Relaxed surfaces of Cu7Si (Fm-3m)

Miller indices refer to the conventional cell with roughly a = 7.3 Å. A slab's termination, or an adsorbate's site, needn't be the most stable one. Unless it was free, the lattice is the bulk crystal's, which may come from another functional.

A (111) slab (21 Cu and 3 Si atoms), relaxed in r2SCAN with the first 12 atoms held:
24
Lattice="5.0676 0 0 -2.5338 4.3887 0 0 0 24.4842" pbc="T T F"
Cu 1.268 0.732 5.811
Cu 3.799 0.732 5.811
Si 0 2.926 5.83
Cu 2.534 2.924 5.811
Cu 0 0 7.875
Cu 2.534 0.001 7.899
Cu 1.268 2.194 7.899
Cu 3.8 2.194 7.899
Cu 0 1.463 9.958
Si 2.534 1.463 9.958
Cu -1.267 3.657 9.958
Cu 1.267 3.657 9.958
Cu 1.27 0.733 12.027
Cu 3.797 0.733 12.027
Cu 0 2.926 12.031
Cu 2.534 2.922 12.027
Si 0 0 14.073
Cu 2.534 0.007 14.092
Cu 1.273 2.191 14.092
Cu 3.794 2.191 14.092
Cu 0 1.456 16.112
Cu -1.273 3.661 16.112
Cu 1.273 3.661 16.112
Cu 2.534 1.463 16.213

A (111) slab with O added as an adsorbate (63 Cu, 1 O and 9 Si atoms), relaxed in r2SCAN with the first 36 atoms held:
73
Lattice="0 8.7774 0 -7.6014 4.3887 0 0 0 24.4842" pbc="T T F"
Cu -2.534 1.463 5.776
Cu -5.068 5.852 5.776
Cu 0 5.852 5.776
Cu 0 1.456 5.874
Cu -6.34 3.661 5.874
Cu -3.795 3.661 5.874
Cu -1.273 3.661 5.874
Cu -2.534 5.845 5.874
Cu -6.329 8.049 5.874
Cu -3.807 8.049 5.874
Cu -1.261 8.049 5.874
Cu -5.068 10.234 5.874
Si 0 0 7.911
Cu -3.794 2.191 7.894
Cu -1.273 2.191 7.894
Cu -5.068 4.396 7.894
Si -2.534 4.389 7.911
Cu 0 4.396 7.894
Cu -6.328 6.579 7.894
Cu -3.807 6.579 7.894
Cu -1.261 6.579 7.894
Si -5.068 8.777 7.911
Cu -2.534 8.785 7.894
Cu -6.341 10.968 7.894
Cu -1.267 0.731 9.958
Cu -5.068 2.926 9.958
Cu -2.534 2.926 9.958
Cu 0 2.926 9.958
Cu -6.335 5.12 9.958
Cu -3.801 5.12 9.958
Cu -1.267 5.12 9.958
Cu -5.068 7.314 9.958
Cu -2.534 7.314 9.958
Cu 0 7.314 9.958
Cu -6.335 9.509 9.958
Cu -3.801 9.509 9.958
Cu -0.01 1.464 12.027
Cu -6.329 3.671 12.026
Cu -1.277 3.658 12.029
Cu -2.538 5.842 12.029
Si -0.021 5.839 12.029
Cu -3.805 8.036 12.027
Cu -1.259 8.048 12.009
Cu -6.329 8.052 12.009
Cu -5.053 10.238 12.026
Si -2.533 1.464 12.068
Cu -3.801 3.657 12.053
Si -5.066 5.852 12.068
Cu -6.339 10.969 14.046
Cu -1.281 2.208 14.118
Cu -7.598 4.397 14.096
Cu -6.331 6.591 14.067
Cu -3.796 6.564 14.118
Cu -1.249 6.592 14.08
Cu -7.585 8.788 14.08
Cu -5.059 8.777 14.096
Cu -2.525 8.776 14.067
Cu -3.813 2.209 14.16
Cu -5.061 4.371 14.16
Cu -2.529 4.391 14.153
Cu -6.373 5.177 16.139
Cu -3.771 9.447 16.139
Cu -1.175 5.173 16.168
Si -7.556 7.339 16.151
Cu -5.081 7.332 16.183
Si -2.489 7.342 16.151
Cu -6.301 9.511 16.191
Cu -1.258 9.488 16.183
Si -5.206 11.623 16.209
Cu -7.583 11.73 16.191
Cu -2.344 2.927 16.286
Cu -3.705 5.284 16.286
O -4.029 3.525 17.153

A (111) slab with O added as an adsorbate (63 Cu, 1 O and 9 Si atoms), relaxed in r2SCAN with the first 36 atoms held:
73
Lattice="0 8.7774 0 -7.6014 4.3887 0 0 0 24.4842" pbc="T T F"
Cu -2.534 1.463 5.776
Cu -5.068 5.852 5.776
Cu 0 5.852 5.776
Cu 0 1.456 5.874
Cu -6.34 3.661 5.874
Cu -3.795 3.661 5.874
Cu -1.273 3.661 5.874
Cu -2.534 5.845 5.874
Cu -6.329 8.049 5.874
Cu -3.807 8.049 5.874
Cu -1.261 8.049 5.874
Cu -5.068 10.234 5.874
Si 0 0 7.911
Cu -3.794 2.191 7.894
Cu -1.273 2.191 7.894
Cu -5.068 4.396 7.894
Si -2.534 4.389 7.911
Cu 0 4.396 7.894
Cu -6.328 6.579 7.894
Cu -3.807 6.579 7.894
Cu -1.261 6.579 7.894
Si -5.068 8.777 7.911
Cu -2.534 8.785 7.894
Cu -6.341 10.968 7.894
Cu -1.267 0.731 9.958
Cu -5.068 2.926 9.958
Cu -2.534 2.926 9.958
Cu 0 2.926 9.958
Cu -6.335 5.12 9.958
Cu -3.801 5.12 9.958
Cu -1.267 5.12 9.958
Cu -5.068 7.314 9.958
Cu -2.534 7.314 9.958
Cu 0 7.314 9.958
Cu -6.335 9.509 9.958
Cu -3.801 9.509 9.958
Cu -6.338 3.663 12.015
Cu -3.792 3.675 12.017
Cu -1.271 3.666 12.035
Cu -2.524 5.852 12.016
Cu -6.331 8.054 12.035
Cu -3.81 8.063 12.017
Cu -1.263 8.052 12.015
Cu -5.077 10.241 12.016
Si -2.532 1.464 12.051
Cu 0 1.472 12.052
Si -5.07 5.853 12.051
Si 0 5.866 12.076
Cu 0 0.012 14.102
Cu -3.802 2.21 14.051
Cu -1.269 2.229 14.132
Cu -5.074 4.401 14.081
Cu -2.517 4.417 14.137
Cu 0 4.395 14.123
Cu -6.332 6.617 14.132
Cu -3.8 6.598 14.051
Cu -1.265 6.589 14.098
Cu -5.084 8.805 14.137
Cu -2.528 8.789 14.081
Cu -6.336 10.978 14.098
Cu -2.608 2.896 16.138
Cu -4.993 7.285 16.138
Si 0 2.661 16.211
Si -5.072 2.947 16.156
Cu -6.295 5.099 16.212
Cu -3.808 5.112 16.177
Si -2.53 7.335 16.156
Cu 0 7.393 16.179
Cu -3.794 9.501 16.177
Cu -1.306 9.488 16.212
Cu -1.338 5.277 16.288
Cu -6.264 9.666 16.288
O 0 4.038 17.11

A (111) slab with O2H added as an adsorbate (63 Cu, 1 H, 2 O and 9 Si atoms), relaxed in r2SCAN with the first 36 atoms held:
75
Lattice="0 8.7774 0 -7.6014 4.3887 0 0 0 24.4842" pbc="T T F"
Cu -2.534 1.463 5.776
Cu -5.068 5.852 5.776
Cu 0 5.852 5.776
Cu 0 1.456 5.874
Cu -6.34 3.661 5.874
Cu -3.795 3.661 5.874
Cu -1.273 3.661 5.874
Cu -2.534 5.845 5.874
Cu -6.329 8.049 5.874
Cu -3.807 8.049 5.874
Cu -1.261 8.049 5.874
Cu -5.068 10.234 5.874
Si 0 0 7.911
Cu -3.794 2.191 7.894
Cu -1.273 2.191 7.894
Cu -5.068 4.396 7.894
Si -2.534 4.389 7.911
Cu 0 4.396 7.894
Cu -6.328 6.579 7.894
Cu -3.807 6.579 7.894
Cu -1.261 6.579 7.894
Si -5.068 8.777 7.911
Cu -2.534 8.785 7.894
Cu -6.341 10.968 7.894
Cu -1.267 0.731 9.958
Cu -5.068 2.926 9.958
Cu -2.534 2.926 9.958
Cu 0 2.926 9.958
Cu -6.335 5.12 9.958
Cu -3.801 5.12 9.958
Cu -1.267 5.12 9.958
Cu -5.068 7.314 9.958
Cu -2.534 7.314 9.958
Cu 0 7.314 9.958
Cu -6.335 9.509 9.958
Cu -3.801 9.509 9.958
Cu -3.789 3.66 12.008
Cu -2.527 5.847 12.004
Cu -7.594 5.854 12.038
Cu -3.813 8.052 12.02
Cu -1.264 8.056 12.005
Cu -5.075 10.237 12.02
Si -2.551 10.231 12.039
Cu -6.339 12.431 12.018
Cu -1.249 3.672 12.053
Si -5.058 5.847 12.054
Cu -6.344 8.053 12.062
Si -7.594 10.234 12.083
Cu -0.002 0.002 14.097
Cu -3.803 2.203 14.07
Cu -1.283 2.182 14.075
Cu -5.07 4.385 14.072
Cu -2.536 4.389 14.094
Cu -6.331 6.575 14.117
Cu -3.784 6.581 14.059
Cu -1.261 6.589 14.051
Cu -5.069 8.793 14.124
Cu -2.527 8.777 14.08
Cu -6.337 10.964 14.108
Cu -7.592 8.735 14.239
Cu -2.531 2.941 16.148
Cu -1.325 5.195 16.127
Cu -5.032 7.311 16.111
Cu -1.264 0.754 16.188
Si -5.049 2.965 16.152
Cu -6.332 5.118 16.167
Cu -3.815 5.13 16.172
Si -2.531 7.349 16.157
Cu -0.016 7.343 16.167
Cu -3.774 9.535 16.164
Cu -6.307 9.576 16.242
Si -0.04 2.853 16.421
O -7.501 7.558 18.12
O -6.71 8.803 18.333
H -7.369 9.341 18.801

A (111) slab with O2H added as an adsorbate (63 Cu, 1 H, 2 O and 9 Si atoms), relaxed in r2SCAN with the first 36 atoms held:
75
Lattice="0 8.7774 0 -7.6014 4.3887 0 0 0 24.4842" pbc="T T F"
Cu -1.268 0.732 5.811
Si -5.068 2.926 5.83
Cu -2.534 2.924 5.811
Si 0 2.926 5.83
Cu -6.333 5.121 5.811
Cu -3.802 5.121 5.811
Cu -1.265 5.121 5.811
Cu -5.068 7.313 5.811
Si -2.534 7.314 5.83
Cu 0 7.313 5.811
Cu -6.336 9.51 5.811
Cu -3.799 9.51 5.811
Cu 0 0 7.875
Cu -3.8 2.194 7.899
Cu -1.268 2.194 7.899
Cu -5.068 4.39 7.899
Cu -2.534 4.389 7.875
Cu 0 4.39 7.899
Cu -6.333 6.582 7.899
Cu -3.802 6.582 7.899
Cu -1.266 6.582 7.899
Cu -5.068 8.777 7.875
Cu -2.534 8.779 7.899
Cu -6.336 10.971 7.899
Si -2.534 1.463 9.958
Cu 0 1.463 9.958
Cu -6.335 3.657 9.958
Cu -3.801 3.657 9.958
Cu -1.267 3.657 9.958
Si -5.068 5.852 9.958
Cu -2.534 5.852 9.958
Si 0 5.852 9.958
Cu -6.335 8.046 9.958
Cu -3.801 8.046 9.958
Cu -1.267 8.046 9.958
Cu -5.068 10.24 9.958
Cu -5.068 2.946 12.038
Cu -2.532 2.925 12.007
Cu -6.333 5.133 12.035
Cu -3.802 5.13 12.029
Cu -1.257 5.118 12.03
Cu -7.594 7.317 12.04
Cu -5.068 7.314 12.041
Cu -2.541 7.32 12.037
Cu 0 7.314 12.008
Cu -6.329 9.51 12.036
Cu -3.803 9.511 12.035
Cu -1.281 9.504 12.035
Cu -3.787 2.215 14.067
Cu -1.275 2.198 14.071
Si -7.598 4.398 14.051
Cu -5.066 4.439 14.124
Si -2.536 4.393 14.053
Cu -6.314 6.604 14.137
Cu -3.805 6.592 14.123
Cu -1.256 6.6 14.067
Cu -7.591 8.792 14.113
Si -5.067 8.773 14.116
Cu -2.563 8.786 14.133
Cu -6.342 10.992 14.075
Cu -0.022 1.443 16.082
Cu -6.33 3.678 16.113
Cu -3.777 3.655 16.108
Cu -1.29 3.653 16.104
Cu -2.467 5.815 16.073
Cu -1.228 8.062 16.106
Cu -5.054 10.283 16.06
Cu -2.524 1.487 16.211
Cu -6.415 8.108 16.166
Cu -3.728 8.068 16.194
Cu -7.599 10.293 16.194
Cu -5.041 5.798 16.298
O -4.536 7.097 17.713
O -5.76 7.884 18.145
H -6.242 7.205 18.642

A (111) slab with O2H added as an adsorbate (63 Cu, 1 H, 2 O and 9 Si atoms), relaxed in r2SCAN with the first 36 atoms held:
75
Lattice="0 8.7774 0 -7.6014 4.3887 0 0 0 24.4842" pbc="T T F"
Cu -1.268 0.732 5.811
Si -5.068 2.926 5.83
Cu -2.534 2.924 5.811
Si 0 2.926 5.83
Cu -6.333 5.121 5.811
Cu -3.802 5.121 5.811
Cu -1.265 5.121 5.811
Cu -5.068 7.313 5.811
Si -2.534 7.314 5.83
Cu 0 7.313 5.811
Cu -6.336 9.51 5.811
Cu -3.799 9.51 5.811
Cu 0 0 7.875
Cu -3.8 2.194 7.899
Cu -1.268 2.194 7.899
Cu -5.068 4.39 7.899
Cu -2.534 4.389 7.875
Cu 0 4.39 7.899
Cu -6.333 6.582 7.899
Cu -3.802 6.582 7.899
Cu -1.266 6.582 7.899
Cu -5.068 8.777 7.875
Cu -2.534 8.779 7.899
Cu -6.336 10.971 7.899
Si -2.534 1.463 9.958
Cu 0 1.463 9.958
Cu -6.335 3.657 9.958
Cu -3.801 3.657 9.958
Cu -1.267 3.657 9.958
Si -5.068 5.852 9.958
Cu -2.534 5.852 9.958
Si 0 5.852 9.958
Cu -6.335 8.046 9.958
Cu -3.801 8.046 9.958
Cu -1.267 8.046 9.958
Cu -5.068 10.24 9.958
Cu -1.267 0.735 12.032
Cu -2.531 2.923 12.033
Cu 0 2.925 12.042
Cu -6.334 5.124 12.032
Cu -3.798 5.118 12.027
Cu -1.264 5.118 12.033
Cu -5.071 7.311 12.032
Cu -2.533 7.314 12.021
Cu 0 7.316 12.027
Cu -6.338 9.507 12.032
Cu -3.802 9.507 12.027
Cu -5.067 11.702 12.021
Cu -1.27 2.191 14.115
Si -7.6 4.411 14.116
Cu -5.062 4.391 14.078
Si -2.51 4.374 14.124
Cu -6.332 6.581 14.117
Cu -3.8 6.576 14.079
Cu -1.261 6.583 14.082
Cu -7.6 8.78 14.115
Si -5.087 8.764 14.116
Cu -2.536 8.78 14.082
Cu -6.339 10.972 14.082
Cu -3.798 10.966 14.082
Cu -0.006 1.343 16.141
Cu -3.826 3.66 16.124
Cu -1.362 3.71 16.142
Cu -2.549 5.87 16.124
Cu -3.776 8.045 16.123
Cu -1.279 8.019 16.123
Cu -6.234 8.109 16.141
Cu -5.051 10.262 16.123
Cu -6.323 12.412 16.123
Cu -5.03 5.829 16.175
Cu -2.573 10.216 16.183
Cu -7.6 10.285 16.183
O -0.003 2.926 17.361
O -0.123 2.991 18.845
H -6.916 6.909 19.096

A (100) slab (21 Cu and 3 Si atoms), relaxed in r2SCAN with the first 8 atoms held:
24
Lattice="5.0676 0 0 0 5.0676 0 0 0 23.0983" pbc="T T F"
Cu 1.267 1.267 10.653
Cu 3.801 1.267 10.653
Cu 1.267 3.801 10.653
Cu 3.801 3.801 10.653
Si 0 0 12.445
Cu 2.534 0 12.445
Cu 0 2.534 12.445
Cu 2.534 2.534 12.445
Cu 1.269 1.269 7.152
Cu 3.799 1.269 7.152
Cu 1.269 3.799 7.152
Cu 3.799 3.799 7.152
Cu 0 0 8.852
Cu 2.534 0 8.874
Cu 0 2.534 8.874
Si 2.534 2.534 8.854
Cu 1.262 1.262 14.241
Cu 3.806 1.262 14.241
Cu 1.262 3.806 14.241
Cu 3.806 3.806 14.241
Cu 0 0 16.014
Cu 2.534 0 16.017
Cu 0 2.534 16.017
Si 2.534 2.534 15.952

A (211) slab (49 Cu and 7 Si atoms), relaxed in r2SCAN with the first 24 atoms held:
56
Lattice="5.0676 0 0 0 12.413 0 0 0 23.6488" pbc="T T F"
Cu 1.267 4.138 9.996
Cu 3.801 4.138 9.996
Cu 1.267 10.344 9.996
Cu 3.801 10.344 9.996
Cu 0 2.069 10.727
Si 2.534 2.069 10.727
Cu 0 8.275 10.727
Cu 2.534 8.275 10.727
Cu 1.267 0 11.459
Cu 3.801 0 11.459
Cu 1.267 6.207 11.459
Cu 3.801 6.207 11.459
Cu 0 4.138 12.19
Cu 2.534 4.138 12.19
Si 0 10.344 12.19
Cu 2.534 10.344 12.19
Cu 1.267 2.069 12.922
Cu 3.801 2.069 12.922
Cu 1.267 8.275 12.922
Cu 3.801 8.275 12.922
Cu 0 0 13.653
Cu 2.534 0 13.653
Cu 0 6.207 13.653
Si 2.534 6.207 13.653
Cu 1.287 12.296 7.228
Cu 3.78 12.296 7.228
Cu 1.264 6.102 7.254
Cu 3.804 6.102 7.254
Cu 0 4.081 7.843
Cu 2.534 4.064 7.759
Cu 0 10.285 7.788
Si 2.534 10.305 7.839
Cu 1.275 2.051 8.491
Cu 3.793 2.051 8.491
Cu 1.281 8.28 8.467
Cu 3.786 8.28 8.467
Cu 0 0.025 9.274
Cu 2.534 0.034 9.33
Cu 2.534 6.227 9.316
Si 0 6.255 9.296
Cu 1.252 10.311 14.333
Cu 3.816 10.311 14.333
Cu 1.278 4.113 14.358
Cu 3.789 4.113 14.358
Si 0 2.033 15.154
Cu 2.534 2.097 15.188
Cu 0 8.24 15.202
Cu 2.534 8.32 15.244
Cu 1.262 0.057 15.838
Cu 3.806 0.057 15.838
Cu 1.275 6.206 15.798
Cu 3.793 6.206 15.798
Cu 0 4.129 16.419
Si 2.534 10.511 16.386
Cu 2.534 4.219 16.508
Cu 0 10.402 16.457

A (221) slab (63 Cu and 9 Si atoms), relaxed in r2SCAN with the first 32 atoms held:
72
Lattice="5.0676 0 0 0 15.2028 0 0 0 24.2928" pbc="T T F"
Cu 1.267 2.956 10.056
Cu 3.801 2.956 10.056
Cu 1.267 10.558 10.056
Cu 3.801 10.558 10.056
Si 0 5.068 10.653
Cu 2.534 5.068 10.653
Cu 0 12.669 10.653
Cu 2.534 12.669 10.653
Cu 1.267 7.179 11.251
Cu 3.801 7.179 11.251
Cu 1.267 14.781 11.251
Cu 3.801 14.781 11.251
Cu 0 1.689 11.848
Cu 2.534 1.689 11.848
Cu 0 9.291 11.848
Si 2.534 9.291 11.848
Cu 1.267 3.801 12.445
Cu 3.801 3.801 12.445
Cu 1.267 11.402 12.445
Cu 3.801 11.402 12.445
Cu 0 5.912 13.042
Cu 2.534 5.912 13.042
Si 0 13.514 13.042
Cu 2.534 13.514 13.042
Cu 1.267 0.422 13.639
Cu 3.801 0.422 13.639
Cu 1.267 8.024 13.639
Cu 3.801 8.024 13.639
Cu 0 2.534 14.237
Si 2.534 2.534 14.237
Cu 0 10.135 14.237
Cu 2.534 10.135 14.237
Cu 0 0.087 7.126
Cu 0 7.633 7.132
Cu 2.534 0.086 7.239
Si 2.534 7.737 7.27
Cu 1.263 2.129 7.723
Cu 3.804 2.129 7.723
Cu 1.26 9.751 7.677
Cu 3.808 9.751 7.677
Cu 2.534 4.212 8.195
Cu 2.534 11.837 8.226
Cu 0 4.229 8.294
Si 0 11.799 8.276
Cu 1.279 6.302 8.812
Cu 3.788 6.302 8.812
Cu 1.247 13.876 8.791
Cu 3.82 13.876 8.791
Cu 0 0.811 9.481
Si 2.534 0.803 9.516
Cu 0 8.434 9.465
Cu 2.534 8.465 9.554
Cu 1.263 4.644 14.789
Cu 3.805 4.644 14.789
Cu 1.265 12.265 14.778
Cu 3.803 12.265 14.778
Cu 2.534 6.801 15.444
Si 0 6.854 15.515
Cu 0 14.402 15.502
Cu 2.534 14.413 15.526
Cu 1.271 1.297 16.014
Cu 3.797 1.297 16.014
Cu 1.273 8.87 16.065
Cu 3.795 8.87 16.065
Cu 2.534 3.378 16.572
Cu 0 10.918 16.616
Si 2.534 10.912 16.599
Cu 0 3.353 16.661
Cu 1.255 5.454 17.063
Cu 3.813 5.454 17.063
Cu 1.282 12.958 17.081
Cu 3.786 12.958 17.081

A (221) slab (63 Cu and 9 Si atoms), relaxed in r2SCAN with the first 28 atoms held:
72
Lattice="5.0676 0 0 0 15.2028 0 0 0 24.89" pbc="T T F"
Cu 1.267 0.422 10.653
Cu 3.801 0.422 10.653
Cu 1.267 8.024 10.653
Cu 3.801 8.024 10.653
Cu 0 2.534 11.251
Si 2.534 2.534 11.251
Cu 0 10.135 11.251
Cu 2.534 10.135 11.251
Cu 1.267 4.645 11.848
Cu 3.801 4.645 11.848
Cu 1.267 12.247 11.848
Cu 3.801 12.247 11.848
Si 0 6.757 12.445
Cu 2.534 6.757 12.445
Cu 0 14.358 12.445
Cu 2.534 14.358 12.445
Cu 1.267 1.267 13.042
Cu 3.801 1.267 13.042
Cu 1.267 8.868 13.042
Cu 3.801 8.868 13.042
Cu 0 3.378 13.639
Cu 2.534 3.378 13.639
Cu 0 10.98 13.639
Si 2.534 10.98 13.639
Cu 1.267 5.49 14.237
Cu 3.801 5.49 14.237
Cu 1.267 13.091 14.237
Cu 3.801 13.091 14.237
Cu 1.249 3.131 7.221
Cu 3.819 3.131 7.221
Si 0 5.187 7.7
Cu 2.534 5.171 7.681
Cu 2.534 12.723 7.729
Cu 0 12.723 7.845
Cu 1.263 7.226 8.245
Cu 3.804 7.226 8.245
Cu 1.272 14.779 8.297
Cu 3.796 14.779 8.297
Cu 0 1.649 8.758
Cu 2.534 1.675 8.799
Cu 0 9.301 8.817
Si 2.534 9.25 8.864
Cu 1.286 11.33 9.396
Cu 3.782 11.33 9.396
Cu 1.268 3.8 9.521
Cu 3.799 3.8 9.521
Cu 0 5.915 10.075
Cu 2.534 5.931 10.053
Si 0 13.489 10.104
Cu 2.534 13.481 10.071
Cu 0 7.596 14.749
Si 0 0.02 14.828
Cu 2.534 0.007 14.824
Cu 2.534 7.627 14.829
Cu 1.273 2.108 15.386
Cu 3.795 2.108 15.386
Cu 1.257 9.769 15.481
Cu 3.81 9.769 15.481
Cu 0 4.262 16.047
Cu 2.534 11.851 16.013
Si 2.534 4.307 16.104
Cu 0 11.853 16.102
Cu 1.269 6.345 16.628
Cu 3.799 6.345 16.628
Cu 1.263 13.951 16.584
Cu 3.805 13.951 16.584
Si 0 8.368 17.028
Cu 0 0.824 17.163
Cu 2.534 8.452 17.168
Cu 2.534 0.797 17.255
Cu 1.276 2.899 17.659
Cu 3.791 2.899 17.659

A (311) slab (35 Cu and 5 Si atoms), relaxed in r2SCAN with the first 12 atoms held:
40
Lattice="5.0676 0 0 -2.5338 8.4037 0 0 0 24.9442" pbc="T T F"
Si 0 3.056 11.392
Cu 2.534 3.056 11.392
Cu -1.267 7.258 11.392
Cu 1.267 7.258 11.392
Cu 1.267 1.146 12.472
Cu 3.801 1.146 12.472
Cu 0 5.348 12.472
Cu 2.534 5.348 12.472
Cu 1.267 3.438 13.553
Cu 3.801 3.438 13.553
Si 0 7.64 13.553
Cu 2.534 7.64 13.553
Cu 0 2.26 7.205
Si 2.534 2.168 7.298
Cu 1.254 0.315 8.151
Cu 3.814 0.315 8.151
Cu 2.534 4.527 8.18
Cu 0 4.577 8.168
Si 2.534 6.85 9.122
Cu 0 6.846 9.166
Cu 1.246 2.695 9.294
Cu 3.822 2.695 9.294
Cu 0 0.746 10.322
Cu 2.534 0.753 10.276
Cu -1.267 5.002 10.304
Cu 1.267 5.002 10.304
Cu 0 1.489 14.643
Cu 2.534 1.485 14.617
Cu -1.26 5.759 14.639
Cu 1.26 5.759 14.639
Cu 0 3.836 15.652
Si 2.534 3.802 15.66
Cu -1.26 8.037 15.772
Cu 1.26 8.037 15.772
Cu 1.266 1.945 16.708
Cu 3.802 1.945 16.708
Cu 2.534 6.147 16.759
Cu 0 6.184 16.855
Cu -1.27 4.241 17.673
Cu 1.27 4.241 17.673

A (311) slab (35 Cu and 5 Si atoms), relaxed in r2SCAN with the first 16 atoms held:
40
Lattice="5.0676 0 0 -2.5338 8.4037 0 0 0 23.8638" pbc="T T F"
Cu 0 0.764 10.311
Cu 2.534 0.764 10.311
Cu -1.267 4.966 10.311
Cu 1.267 4.966 10.311
Si 0 3.056 11.392
Cu 2.534 3.056 11.392
Cu -1.267 7.258 11.392
Cu 1.267 7.258 11.392
Cu 1.267 1.146 12.472
Cu 3.801 1.146 12.472
Cu 0 5.348 12.472
Cu 2.534 5.348 12.472
Cu 1.267 3.438 13.553
Cu 3.801 3.438 13.553
Si 0 7.64 13.553
Cu 2.534 7.64 13.553
Cu 0 2.257 7.177
Cu -1.28 6.442 7.242
Cu 1.28 6.442 7.242
Si 2.534 2.189 7.261
Cu 2.534 4.468 8.049
Cu 1.27 0.344 8.116
Cu 3.798 0.344 8.116
Cu 0 4.554 8.082
Si 2.534 6.882 9.243
Cu 1.253 2.686 9.281
Cu 3.814 2.686 9.281
Cu 0 6.874 9.275
Cu 0 1.511 14.633
Cu 2.534 1.467 14.58
Cu -1.251 5.738 14.616
Cu 1.251 5.738 14.616
Si 2.534 3.802 15.732
Cu 0 3.883 15.77
Cu -1.275 8.033 15.763
Cu 1.275 8.033 15.763
Cu 1.277 1.963 16.642
Cu 3.79 1.963 16.642
Cu 2.534 6.056 16.654
Cu 0 6.173 16.736

A (511) slab (56 Cu and 8 Si atoms), relaxed in r2SCAN with the first 20 atoms held:
64
Lattice="5.0676 0 0 -2.5338 13.166 0 0 0 25.1738" pbc="T T F"
Cu 1.267 1.707 11.208
Cu 3.801 1.707 11.208
Cu 0 8.29 11.208
Cu 2.534 8.29 11.208
Cu 1.267 4.145 11.897
Cu 3.801 4.145 11.897
Si 0 10.728 11.897
Cu 2.534 10.728 11.897
Cu 0 0 12.587
Cu 2.534 0 12.587
Cu -1.267 6.583 12.587
Cu 1.267 6.583 12.587
Cu 0 2.438 13.277
Si 2.534 2.438 13.277
Cu -1.267 9.021 13.277
Cu 1.267 9.021 13.277
Cu 0 4.876 13.966
Cu 2.534 4.876 13.966
Cu -1.267 11.459 13.966
Cu 1.267 11.459 13.966
Cu 1.255 0.264 7.252
Cu 3.813 0.263 7.253
Cu 1.266 2.679 7.853
Cu 3.802 2.677 7.854
Cu -0.001 9.251 7.861
Si 2.538 9.199 7.953
Cu 2.535 11.574 8.344
Cu 0 11.669 8.364
Cu 1.262 5.083 8.516
Cu 3.803 5.082 8.517
Cu -1.269 7.505 9.088
Cu 1.272 7.508 9.087
Si 0 0.971 9.162
Cu 2.533 0.97 9.19
Cu 2.534 3.423 9.827
Cu 0 3.413 9.855
Cu -1.253 10.012 9.869
Cu 1.254 10.013 9.867
Si -0.001 5.884 10.489
Cu 2.532 5.864 10.527
Cu -1.273 12.427 10.492
Cu 1.274 12.428 10.491
Cu 0 7.328 14.648
Cu 1.27 0.718 14.675
Cu 3.797 0.72 14.675
Si 2.533 7.319 14.671
Cu 1.276 3.157 15.33
Cu 3.79 3.158 15.33
Cu 2.534 9.692 15.314
Cu 0 9.735 15.357
Cu 1.281 5.622 15.996
Cu 3.785 5.624 15.996
Si 2.535 12.222 16.099
Cu 0.002 12.26 16.098
Cu -0.001 1.475 16.711
Cu 2.534 1.5 16.733
Cu -1.256 8.059 16.79
Cu 1.256 8.058 16.79
Si -0.004 3.866 17.302
Cu -1.28 10.515 17.262
Cu 1.282 10.515 17.262
Cu 2.533 3.921 17.385
Cu -0.001 6.198 17.97
Cu 2.534 6.349 18.022

A (110) slab (35 Cu and 5 Si atoms), relaxed in r2SCAN with the first 12 atoms held:
40
Lattice="5.0676 0 0 0 7.1667 0 0 0 26.809" pbc="T T F"
Cu 0 0 12.138
Cu 2.534 0 12.138
Si 0 3.583 12.138
Cu 2.534 3.583 12.138
Cu 1.267 1.792 13.405
Cu 3.801 1.792 13.405
Cu 1.267 5.375 13.405
Cu 3.801 5.375 13.405
Cu 0 0 14.671
Si 2.534 0 14.671
Cu 0 3.583 14.671
Cu 2.534 3.583 14.671
Cu 0 0 7.176
Cu 2.534 0 7.278
Cu 1.261 1.794 8.357
Cu 3.807 1.794 8.357
Cu 1.261 5.373 8.357
Cu 3.807 5.373 8.357
Cu 0 3.583 9.549
Cu 2.534 3.583 9.487
Cu 0 0 9.64
Si 2.534 0 9.677
Cu 1.267 1.819 10.867
Cu 3.801 1.819 10.867
Cu 1.267 5.347 10.867
Cu 3.801 5.347 10.867
Cu 1.256 1.821 15.936
Cu 3.812 1.821 15.936
Cu 1.256 5.346 15.936
Cu 3.812 5.346 15.936
Cu 2.534 0 17.078
Cu 0 0 17.198
Cu 2.534 3.583 17.239
Si 0 3.583 17.364
Cu 1.274 1.804 18.475
Cu 3.794 1.804 18.475
Cu 1.274 5.363 18.475
Cu 3.794 5.363 18.475
Si 2.534 0 19.509
Cu 0 0 19.661

A (511) slab (56 Cu and 8 Si atoms), relaxed in r2SCAN with the first 24 atoms held:
64
Lattice="5.0676 0 0 -2.5338 13.166 0 0 0 24.4842" pbc="T T F"
Cu 0 4.876 10.518
Cu 2.534 4.876 10.518
Cu -1.267 11.459 10.518
Cu 1.267 11.459 10.518
Cu 1.267 0.731 11.208
Cu 3.801 0.731 11.208
Cu 0 7.314 11.208
Si 2.534 7.314 11.208
Cu 1.267 3.17 11.897
Cu 3.801 3.17 11.897
Cu 0 9.753 11.897
Cu 2.534 9.753 11.897
Cu 1.267 5.608 12.587
Cu 3.801 5.608 12.587
Cu 0 12.191 12.587
Si 2.534 12.191 12.587
Cu 0 1.463 13.277
Cu 2.534 1.463 13.277
Cu -1.267 8.046 13.277
Cu 1.267 8.046 13.277
Si 0 3.901 13.966
Cu 2.534 3.901 13.966
Cu -1.267 10.484 13.966
Cu 1.267 10.484 13.966
Cu 2.534 5.863 7.176
Cu -1.25 12.402 7.237
Cu 1.249 12.403 7.236
Si 0.003 5.841 7.27
Cu 1.264 1.665 7.832
Cu 3.8 1.667 7.832
Cu 0.002 8.254 7.79
Cu 2.535 8.277 7.771
Cu 1.259 4.103 8.388
Cu 3.809 4.106 8.389
Si 0 10.668 8.37
Cu 2.533 10.66 8.394
Cu 2.534 13.158 9.147
Cu 2.534 0.014 9.201
Cu 1.283 6.601 9.19
Cu 3.786 6.603 9.19
Cu -0.002 2.452 9.838
Si 2.532 2.476 9.785
Cu -1.268 9.042 9.819
Cu 1.271 9.039 9.82
Cu -1.278 12.903 14.649
Cu 1.278 12.903 14.649
Cu 0 6.288 14.655
Cu 2.533 6.299 14.676
Cu 1.248 2.209 15.308
Cu 3.818 2.209 15.308
Si 0.001 8.764 15.315
Cu 2.534 8.776 15.295
Cu 1.273 4.638 16.102
Cu 3.794 4.638 16.102
Cu 0 11.31 16.129
Cu 2.534 11.255 16.132
Si 2.533 0.497 16.621
Cu -1.265 7.07 16.643
Cu 1.266 7.07 16.643
Cu 0 0.517 16.694
Cu -1.256 9.477 17.235
Cu 1.257 9.476 17.235
Cu 2.533 2.799 17.29
Cu 0 2.931 17.343
